Relaxed structures: Imma Ca3GeO(121) on Pm-3m SrTiO3(110)

1 cell of Ca3GeO(121) on 3 of SrTiO3(110), with [1-11] along [1-11]; the film is strained by +1.8% and +1.4% in the plane and −0.6% along its normal. The learned potential PET-MAD placed the film on the substrate, for up to three pairs of terminations. DFT then relaxed up to 6 Å on each side of the interface, with the rest of the substrate held and the rest of the film rigid, and the same atoms of each slab alone.

The interface (42 Ca, 14 Ge, 77 O, 21 Sr and 21 Ti atoms), relaxed in r2SCAN+rVV10:
175
Lattice="3.902 5.5182 0 -7.804 5.5182 0 0 0 56" pbc="T T F"
O -5.85 4.438 6.713
O -1.948 4.438 6.713
O 1.954 4.438 6.713
O 0.002 2.602 7.618
O -3.9 8.12 7.618
O 0.002 8.12 7.618
Ti -1.95 3.034 7.741
Ti 1.952 3.034 7.741
Ti -1.95 8.552 7.741
Sr 0.002 0.075 7.795
Sr -3.901 5.593 7.795
Sr 0.001 5.593 7.795
O -5.852 6.721 9.031
O -1.95 6.721 9.031
O 1.952 6.721 9.031
O -1.952 3.964 9.291
O 1.951 3.964 9.291
O -1.952 9.482 9.291
O -3.902 5.501 10.526
O 0 5.502 10.526
Ti -5.851 5.583 10.519
Ti -1.949 5.583 10.519
Ti 1.953 5.583 10.519
O -3.902 11.02 10.526
Sr -3.901 2.793 10.565
Sr 0.001 2.793 10.565
Sr -3.901 8.312 10.565
O -1.951 1.38 11.911
O -5.853 4.139 11.911
O -1.951 4.139 11.911
O 1.951 4.139 11.911
O -5.853 6.898 11.911
O -1.951 6.898 11.911
Sr 0 0 13.291
O -3.902 2.759 13.291
Ti -1.951 2.759 13.291
O 0 2.759 13.291
Ti 1.951 2.759 13.291
Sr -3.902 5.518 13.291
Sr 0 5.518 13.291
O -3.902 8.277 13.291
Ti -1.951 8.277 13.291
O -1.951 1.38 14.671
O -5.853 4.139 14.671
O -1.951 4.139 14.671
O 1.951 4.139 14.671
O -5.853 6.898 14.671
O -1.951 6.898 14.671
O 0 0 16.05
Sr -3.902 2.759 16.05
Sr 0 2.759 16.05
Ti -5.853 5.518 16.05
O -3.902 5.518 16.05
Ti -1.951 5.518 16.05
O 0 5.518 16.05
Ti 1.951 5.518 16.05
Sr -3.902 8.277 16.05
O -1.951 1.38 17.43
O -5.853 4.139 17.43
O -1.951 4.139 17.43
O 1.951 4.139 17.43
O -5.853 6.898 17.43
O -1.951 6.898 17.43
Sr 0 0 18.809
O -3.902 2.759 18.809
Ti -1.951 2.759 18.809
O 0 2.759 18.809
Ti 1.951 2.759 18.809
Sr -3.902 5.518 18.809
Sr 0 5.518 18.809
O -3.902 8.277 18.809
Ti -1.951 8.277 18.809
O -5.842 4.177 20.205
O -1.974 4.184 20.182
O 1.951 4.169 20.195
O -1.927 1.425 20.307
O -5.887 6.938 20.306
O -1.945 6.952 20.301
Sr -3.87 2.741 21.468
Sr -0.023 2.754 21.492
Sr -3.906 8.302 21.459
Ti -5.865 5.53 21.558
Ti -1.945 5.52 21.554
O -0.007 5.51 21.602
Ti 1.953 5.541 21.594
O -3.903 5.58 21.636
O -3.908 10.936 21.668
O -1.962 3.88 22.856
O 1.807 3.944 22.883
O -1.773 9.476 22.91
O -5.985 6.65 23.214
O -1.875 6.62 23.217
O 1.952 6.669 23.218
O -3.907 8.055 24.072
Sr -3.917 5.54 24.18
Ti -5.788 8.31 24.235
Ti -1.944 8.289 24.235
Sr 0.013 5.451 24.254
Ti -1.963 2.907 24.417
Sr -3.913 11.006 24.378
O -0.031 2.613 24.725
O -0.027 7.99 24.725
O -2.136 4.349 25.453
O 2.204 3.983 25.631
O -2.249 9.337 25.687
Ca -4.19 3.56 26.903
Ca 0.632 3.047 27.023
Ca -3.878 9.062 27.401
Ge -5.561 6.24 28.18
O -1.407 7.605 28.339
O 2.087 4.644 28.448
Ca 0.388 6.191 28.638
Ge -1.773 3.247 28.671
Ca -2.796 6.205 29.487
Ca -0.437 0.55 29.678
Ca 1.511 3.377 30.141
Ca -4.856 3.456 30.056
Ca -1.713 3.327 31.527
O -3.622 4.802 31.646
O 0.332 1.982 31.667
Ge 0.34 6.145 31.734
Ge -3.577 8.911 31.699
Ca -5.46 6.242 31.776
Ca 3.151 6.038 33.1
Ca -2.366 6.154 33.103
Ca 1.027 3.406 33.385
Ca -4.487 3.522 33.389
Ca -3.689 8.794 34.756
Ge -1.661 3.404 34.89
O 2.251 4.78 34.895
Ge -5.54 6.155 34.894
O -1.652 7.537 34.895
Ca 0.388 6.284 35.034
Ca -0.429 0.635 36.405
Ca -2.716 6.037 36.402
Ca 1.352 3.522 36.691
Ca -0.938 8.923 36.687
Ca -1.752 3.275 38.058
O 0.285 2.018 38.197
O -3.616 4.779 38.197
Ge 0.299 6.154 38.196
Ge -3.626 8.921 38.192
Ca -5.479 6.283 38.336
Ca 3.122 6.037 39.704
Ca -2.394 6.152 39.707
Ca 0.999 3.404 39.989
Ca -4.515 3.521 39.993
Ca -3.717 8.793 41.36
Ge -1.69 3.402 41.494
O 2.223 4.778 41.498
Ge -5.568 6.153 41.498
O -1.681 7.536 41.498
Ca 0.359 6.282 41.638
Ca -0.458 0.633 43.009
Ca -2.745 6.036 43.006
Ca 1.324 3.52 43.295
Ca -0.967 8.922 43.291
Ca -1.775 3.284 44.703
O 0.288 2.035 44.762
O -3.667 4.77 44.763
Ge 0.275 6.154 44.786
Ge -3.649 8.914 44.785
Ca -5.505 6.288 44.881
Ca 3.132 6.018 46.179
Ca -2.462 6.19 46.183
Ca 1.061 3.375 46.712
Ca -4.604 3.541 46.712
Ge -1.734 3.39 47.94
Ge -5.599 6.197 47.97
Ca -3.711 8.858 48.034
O 2.374 5.043 48.093
Ca 0.305 6.26 48.088
O -1.861 7.296 48.085
Ca -0.367 1.118 49.285
Ca -3.002 5.682 49.279

The strained slab of Imma Ca3GeO(121) alone (42 Ca, 14 Ge and 14 O atoms), relaxed in r2SCAN+rVV10:
70
Lattice="3.902 5.5182 0 -7.804 5.5182 0 0 0 35.84" pbc="T T F"
Ca 0.901 2.908 6.829
Ca -4.258 3.87 6.831
O 2.069 4.512 8.024
O -1.499 7.768 8.027
Ca -3.65 8.842 8.01
Ca 0.326 6.187 8.069
Ge -1.673 3.361 8.156
Ge -5.547 6.157 8.176
Ca -0.56 0.655 9.402
Ca -2.679 6.043 9.409
Ca 1.331 3.511 9.918
Ca -0.865 8.848 9.916
Ca -1.743 3.281 11.241
O 0.254 1.992 11.348
O -3.594 4.78 11.345
Ge 0.294 6.146 11.316
Ge -3.625 8.902 11.313
Ca -5.505 6.24 11.42
Ca 3.119 6.026 12.824
Ca -2.397 6.142 12.826
Ca 0.996 3.393 13.108
Ca -4.518 3.51 13.112
Ca -3.72 8.782 14.48
Ge -1.692 3.392 14.613
O 2.22 4.768 14.618
Ge -5.571 6.142 14.618
O -1.683 7.525 14.618
Ca 0.356 6.271 14.757
Ca -0.46 0.623 16.128
Ca -2.748 6.025 16.126
Ca 1.321 3.509 16.414
Ca -0.969 8.911 16.41
Ca -1.783 3.263 17.782
O 0.253 2.006 17.92
O -3.647 4.767 17.92
Ge 0.268 6.142 17.92
Ge -3.657 8.909 17.915
Ca -5.511 6.271 18.059
Ca 3.091 6.024 19.428
Ca -2.426 6.14 19.43
Ca 0.967 3.392 19.712
Ca -4.546 3.509 19.716
Ca -3.749 8.78 21.084
Ge -1.721 3.39 21.217
O 2.192 4.766 21.222
Ge -5.6 6.141 21.222
O -1.712 7.524 21.222
Ca 0.328 6.27 21.361
Ca -0.489 0.621 22.732
Ca -2.776 6.024 22.73
Ca 1.292 3.508 23.018
Ca -0.998 8.909 23.014
Ca -1.806 3.272 24.426
O 0.257 2.022 24.485
O -3.698 4.758 24.486
Ge 0.244 6.142 24.509
Ge -3.68 8.902 24.508
Ca -5.536 6.276 24.604
Ca 3.101 6.006 25.902
Ca -2.494 6.177 25.906
Ca 1.029 3.362 26.436
Ca -4.636 3.529 26.436
Ge -1.765 3.377 27.664
Ge -5.631 6.185 27.693
O 2.342 5.031 27.816
Ca 0.274 6.248 27.811
O -1.893 7.283 27.809
Ca -3.742 8.845 27.757
Ca -0.399 1.106 29.009
Ca -3.033 5.67 29.003

The interface (42 Ca, 14 Ge, 77 O, 21 Sr and 21 Ti atoms), relaxed in r2SCAN+rVV10:
175
Lattice="3.902 5.5182 0 -7.804 5.5182 0 0 0 56" pbc="T T F"
O -5.85 4.438 6.65
O -1.948 4.438 6.65
O 1.954 4.438 6.65
O 0.002 2.602 7.556
O -3.9 8.12 7.556
O 0.002 8.12 7.556
Sr 0.002 0.075 7.732
Ti -1.95 3.034 7.679
Ti 1.952 3.034 7.679
Sr -3.901 5.593 7.732
Sr 0.001 5.593 7.732
Ti -1.95 8.552 7.679
O -5.852 6.721 8.969
O -1.95 6.721 8.969
O 1.952 6.721 8.969
O -1.952 3.964 9.229
O 1.951 3.964 9.229
O -1.952 9.482 9.229
Sr -3.901 2.793 10.502
Sr 0.001 2.793 10.502
O -3.902 5.501 10.464
O 0 5.502 10.464
Ti -5.851 5.583 10.456
Ti -1.949 5.583 10.456
Ti 1.953 5.583 10.456
Sr -3.901 8.312 10.502
O -3.902 11.02 10.464
O -1.951 1.38 11.849
O -5.853 4.139 11.849
O -1.951 4.139 11.849
O 1.951 4.139 11.849
O -5.853 6.898 11.849
O -1.951 6.898 11.849
Sr 0 0 13.228
O -3.902 2.759 13.228
Ti -1.951 2.759 13.228
O 0 2.759 13.228
Ti 1.951 2.759 13.228
Sr -3.902 5.518 13.228
Sr 0 5.518 13.228
O -3.902 8.277 13.228
Ti -1.951 8.277 13.228
O -1.951 1.38 14.608
O -5.853 4.139 14.608
O -1.951 4.139 14.608
O 1.951 4.139 14.608
O -5.853 6.898 14.608
O -1.951 6.898 14.608
O 0 0 15.988
Sr -3.902 2.759 15.988
Sr 0 2.759 15.988
Ti -5.853 5.518 15.988
O -3.902 5.518 15.988
Ti -1.951 5.518 15.988
O 0 5.518 15.988
Ti 1.951 5.518 15.988
Sr -3.902 8.277 15.988
O -1.951 1.38 17.367
O -5.853 4.139 17.367
O -1.951 4.139 17.367
O 1.951 4.139 17.367
O -5.853 6.898 17.367
O -1.951 6.898 17.367
Sr 0 0 18.747
O -3.902 2.759 18.747
Ti -1.951 2.759 18.747
O 0 2.759 18.747
Ti 1.951 2.759 18.747
Sr -3.902 5.518 18.747
Sr 0 5.518 18.747
O -3.902 8.277 18.747
Ti -1.951 8.277 18.747
O -5.843 4.178 20.143
O -1.974 4.184 20.123
O 1.95 4.17 20.135
O -1.927 1.425 20.247
O -5.887 6.939 20.247
O -1.946 6.953 20.242
Sr -3.87 2.741 21.401
Sr -0.022 2.753 21.424
Sr -3.905 8.3 21.398
Ti -5.863 5.528 21.496
Ti -1.946 5.522 21.492
O -0.008 5.51 21.542
Ti 1.949 5.537 21.528
O -3.903 5.58 21.576
O -3.908 10.936 21.613
O -1.961 3.877 22.799
O 1.805 3.941 22.827
O -1.77 9.47 22.848
O -5.979 6.649 23.159
O -1.881 6.617 23.161
O 1.946 6.666 23.161
O -3.908 8.063 24.024
Sr -3.916 5.539 24.122
Sr 0.007 5.441 24.195
Ti -5.787 8.308 24.178
Ti -1.94 8.288 24.178
Ti -1.967 2.89 24.343
Sr -3.916 10.994 24.29
O -0.04 2.59 24.669
O -0.027 7.973 24.669
O -2.143 4.322 25.405
O 2.178 3.986 25.578
O -2.231 9.354 25.621
Ca -4.161 3.554 26.835
Ca 0.599 3.005 26.949
Ca -3.876 9.155 27.338
Ge -5.571 6.234 28.162
O -1.376 7.622 28.309
O 2.109 4.665 28.421
Ca 0.37 6.159 28.621
Ge -1.768 3.269 28.669
Ca -2.803 6.342 29.565
Ca -0.507 0.544 29.793
Ca -4.775 3.547 29.929
Ca 1.598 3.244 29.989
Ca -1.549 3.566 31.505
O -3.608 4.822 31.641
O 0.397 2.061 31.668
Ge 0.378 6.178 31.722
Ge -3.526 8.954 31.682
Ca -5.549 6.121 31.811
Ca -4.429 3.229 33.104
Ca 1.421 3.585 33.101
Ca -0.707 0.947 33.386
Ca -2.655 6.106 33.389
Ca -3.457 9.115 34.757
Ge -1.601 3.482 34.891
O 2.307 4.853 34.895
Ge -5.488 6.222 34.895
O -1.594 7.614 34.895
Ca 0.269 6.109 35.035
Ca 1.42 3.243 36.406
Ca -4.436 3.599 36.403
Ca -0.708 0.602 36.691
Ca -2.662 6.479 36.688
Ca -1.51 3.61 38.059
O 0.353 2.109 38.197
O -3.55 4.866 38.197
Ge 0.361 6.235 38.197
Ge -3.556 9.014 38.193
Ca -5.588 6.122 38.337
Ca -4.437 3.257 39.708
Ca 1.413 3.613 39.705
Ca -0.715 0.974 39.99
Ca -2.663 6.133 39.993
Ca -3.465 9.142 41.361
Ge -1.609 3.509 41.495
O 2.299 4.88 41.499
Ge -5.496 6.249 41.499
O -1.602 7.641 41.499
Ca 0.26 6.136 41.639
Ca 1.412 3.271 43.01
Ca -4.444 3.626 43.007
Ca -0.716 0.629 43.295
Ca -2.67 6.506 43.291
Ca -1.511 3.639 44.683
O 0.349 2.116 44.759
O -3.56 4.901 44.763
Ge 0.321 6.297 44.812
Ge -3.591 9.046 44.805
Ca -5.603 6.127 44.879
Ca -0.816 0.837 46.337
Ca -2.588 6.337 46.335
Ca 1.364 3.449 46.581
Ca -4.392 3.46 46.591
Ge -1.568 3.532 47.939
Ge -5.498 6.252 47.963
Ca -3.484 9.109 48.099
O 2.494 5.175 48.169
Ca 0.297 6.165 48.194
O -1.787 7.361 48.176
Ca -0.234 1.291 49.341
Ca -2.972 5.747 49.354

The strained slab of Imma Ca3GeO(121) alone (42 Ca, 14 Ge and 14 O atoms), relaxed in r2SCAN+rVV10:
70
Lattice="3.902 5.5182 0 -7.804 5.5182 0 0 0 35.84" pbc="T T F"
Ca 0.911 2.889 6.761
Ca -4.164 3.949 6.759
O 2.078 4.529 7.943
O -1.453 7.846 7.944
Ca -3.552 9.02 7.913
Ca 0.267 6.133 8.001
Ge -1.629 3.447 8.158
Ge -5.559 6.168 8.173
Ca -0.681 0.706 9.534
Ca -2.717 6.239 9.521
Ca -4.588 3.382 9.768
Ca 1.437 3.385 9.762
Ca -1.558 3.55 11.235
O 0.312 2.065 11.348
O -3.581 4.801 11.344
Ge 0.345 6.176 11.286
Ge -3.567 8.928 11.282
Ca -5.614 6.089 11.432
Ca -4.471 3.199 12.825
Ca 1.379 3.554 12.823
Ca -0.749 0.916 13.107
Ca -2.697 6.075 13.111
Ca -3.499 9.084 14.478
Ge -1.644 3.451 14.612
O 2.265 4.822 14.617
Ge -5.53 6.191 14.616
O -1.636 7.583 14.617
Ca 0.226 6.078 14.756
Ca 1.378 3.212 16.127
Ca -4.478 3.568 16.125
Ca -0.75 0.571 16.413
Ca -2.704 6.448 16.409
Ca -1.552 3.579 17.78
O 0.311 2.078 17.919
O -3.592 4.835 17.919
Ge 0.319 6.205 17.918
Ge -3.599 8.983 17.914
Ca -5.631 6.091 18.058
Ca -4.479 3.226 19.429
Ca 1.371 3.582 19.427
Ca -0.757 0.943 19.711
Ca -2.705 6.103 19.715
Ca -3.508 9.111 21.082
Ge -1.652 3.478 21.216
O 2.257 4.849 21.221
Ge -5.538 6.218 21.22
O -1.644 7.61 21.221
Ca 0.218 6.105 21.36
Ca 1.369 3.24 22.731
Ca -4.486 3.595 22.729
Ca -0.758 0.598 23.017
Ca -2.712 6.475 23.013
Ca -1.553 3.609 24.404
O 0.307 2.085 24.48
O -3.602 4.87 24.485
Ge 0.279 6.266 24.533
Ge -3.633 9.015 24.527
Ca -5.645 6.096 24.601
Ca -0.858 0.806 26.058
Ca -2.63 6.306 26.057
Ca -4.434 3.429 26.313
Ca 1.322 3.418 26.302
Ge -1.61 3.501 27.661
Ge -5.54 6.221 27.684
Ca -3.526 9.078 27.821
O 2.451 5.144 27.89
Ca 0.255 6.134 27.916
O -1.829 7.33 27.897
Ca -0.276 1.26 29.062
Ca -3.014 5.716 29.075
